Relaxed surfaces of Ba2MgAs2 (Ibam)

Miller indices refer to the conventional cell with roughly a = 7.1 Å, b = 13.4 Å, c = 6.6 Å. A slab's termination, or an adsorbate's site, needn't be the most stable one. Unless it was free, the lattice is the bulk crystal's, which may come from another functional.

A (010) slab (8 As, 8 Ba and 4 Mg atoms), relaxed in r2SCAN+rVV10:
20
Lattice="6.6221 0 0 0 7.1336 0 0 0 26.3421" pbc="T T F"
Ba 3.311 1.347 7.955
Ba 0 5.786 7.955
As 0 2.011 8.387
As 3.311 5.122 8.387
Mg 1.656 3.567 9.845
Mg 4.967 3.567 9.845
As 3.311 2.049 11.284
As 0 5.085 11.284
Ba 0 1.247 11.736
Ba 3.311 5.887 11.736
Ba 3.311 2.32 14.607
Ba 0 4.814 14.607
As 0 1.518 15.059
As 3.311 5.616 15.059
Mg 1.656 0 16.497
Mg 4.967 0 16.497
As 3.311 1.556 17.956
As 0 5.578 17.956
Ba 0 2.219 18.387
Ba 3.311 4.914 18.387

A (110) slab (8 As, 8 Ba and 4 Mg atoms), relaxed in r2SCAN+rVV10:
20
Lattice="6.6221 0 0 3.311 7.5954 0 0 0 27.9736" pbc="T T F"
Ba 6.622 0.55 8.247
As 3.311 0.51 8.929
Ba 6.622 4.886 9.615
As 3.311 5.633 10.205
Mg 5.009 7.534 10.986
Mg 8.235 7.534 10.986
As 6.622 2.013 11.364
Ba 3.311 2.8 11.743
As 6.622 7.022 13.01
Ba 3.311 7.014 13.895
Ba 6.622 3.932 14.079
As 3.311 3.923 14.964
Ba 3.311 0.55 16.23
As 6.622 1.337 16.609
Mg 1.698 3.411 16.987
Mg 4.924 3.411 16.987
As 6.622 5.312 17.769
Ba 3.311 6.059 18.358
As 3.311 2.84 19.045
Ba 6.622 2.8 19.727

A (130) slab (12 As, 12 Ba and 6 Mg atoms), relaxed in r2SCAN+rVV10 with the first 12 atoms held:
30
Lattice="6.6221 0 0 3.311 12.628 0 0 0 29.0774" pbc="T T F"
As 3.311 11.593 12.494
As 3.311 6.541 12.795
Ba 6.622 6.981 13.601
As 3.311 1.518 14.094
Ba 6.622 2.435 14.139
Mg 4.967 12.089 14.539
Mg 8.278 12.089 14.539
Ba 3.311 9.116 14.939
As 6.622 10.033 14.983
Ba 3.311 4.57 15.476
As 6.622 5.01 16.282
As 3.311 12.586 16.583
Ba 6.622 5.583 8.113
As 3.311 5.673 8.783
As 6.622 8.148 10.31
Ba 3.311 8.909 10.264
Mg 1.667 6.054 10.833
Mg 4.955 6.054 10.833
Ba 3.311 3.124 11.09
As 6.622 4.041 11.164
Ba 6.622 11.044 11.822
Ba 3.311 0.506 17.255
As 3.311 7.51 17.914
Ba 6.622 8.427 17.988
Mg 1.644 5.497 18.244
Mg 4.978 5.497 18.244
Ba 6.622 2.641 18.813
As 3.311 3.403 18.767
As 6.622 5.877 20.294
Ba 3.311 5.968 20.965
